Relaxed surfaces of ZrRh2 (Pnma)

Miller indices refer to the conventional cell with roughly a = 5.5 Å, b = 4.3 Å, c = 8.2 Å. A slab's termination, or an adsorbate's site, needn't be the most stable one. Unless it was free, the lattice is the bulk crystal's, which may come from another functional.

A (001) slab (8 Rh and 4 Zr atoms), relaxed in RPBE:
12
Lattice="4.3583 0 0 0 5.5632 0 0 0 22.2199" pbc="T T F"
Rh 3.269 4.578 7.75
Zr 3.269 1.758 7.958
Rh 1.09 3.107 8.868
Rh 1.09 0.352 9.105
Zr 3.269 4.549 10.258
Rh 3.269 1.825 10.532
Rh 1.09 3.738 11.688
Zr 1.09 1.014 11.962
Rh 3.269 5.211 13.115
Rh 3.269 2.456 13.351
Zr 1.09 3.805 14.262
Rh 1.09 0.986 14.47

A (001) slab with OH added as an adsorbate (1 H, 1 O, 16 Rh and 8 Zr atoms), relaxed in RPBE with the first 12 atoms held:
26
Lattice="4.3583 5.5632 0 -4.3583 5.5632 0 0 0 22.2199" pbc="T T F"
Rh -1.09 4.578 6.5
Rh 3.269 4.578 6.5
Zr -1.09 1.758 6.708
Zr -1.09 7.322 6.708
Rh 1.09 3.107 7.618
Rh 1.09 8.67 7.618
Rh -3.269 5.915 7.855
Rh 1.09 5.915 7.855
Zr -1.09 4.549 9.008
Zr 3.269 4.549 9.008
Rh -1.09 1.825 9.282
Rh -1.09 7.388 9.282
Rh 1.09 3.747 10.437
Rh 1.09 9.301 10.421
Zr -3.269 6.593 10.712
Zr 1.09 6.575 10.713
Rh -1.083 5.218 11.842
Rh 3.262 5.218 11.842
Rh -1.067 2.469 12.072
Rh -1.112 8.033 12.072
Zr 1.09 9.373 12.992
Rh -3.269 6.508 13.206
Rh 1.09 6.606 13.2
Zr 1.09 3.812 13.272
O 1.09 3.823 15.226
H 1.09 3.719 16.183

A (001) slab with OH added as an adsorbate (1 H, 1 O, 16 Rh and 8 Zr atoms), relaxed in RPBE with the first 12 atoms held:
26
Lattice="4.3583 5.5632 0 -4.3583 5.5632 0 0 0 22.2199" pbc="T T F"
Rh -1.09 4.578 6.5
Rh 3.269 4.578 6.5
Zr -1.09 1.758 6.708
Zr -1.09 7.322 6.708
Rh 1.09 3.107 7.618
Rh 1.09 8.67 7.618
Rh -3.269 5.915 7.855
Rh 1.09 5.915 7.855
Zr -1.09 4.549 9.008
Zr 3.269 4.549 9.008
Rh -1.09 1.825 9.282
Rh -1.09 7.388 9.282
Rh 1.091 3.769 10.438
Rh 1.095 9.25 10.425
Zr -3.27 6.593 10.669
Zr 1.104 6.554 10.831
Rh -1.136 5.2 11.839
Rh 3.322 5.214 11.787
Rh -1.131 8.045 12.03
Rh -1.078 2.432 12.114
Zr 1.117 9.297 13.001
Zr 1.098 3.739 13.119
Rh -3.245 6.505 13.19
Rh 0.734 6.63 13.384
O 1.405 4.995 14.778
H 2.295 5.194 15.112
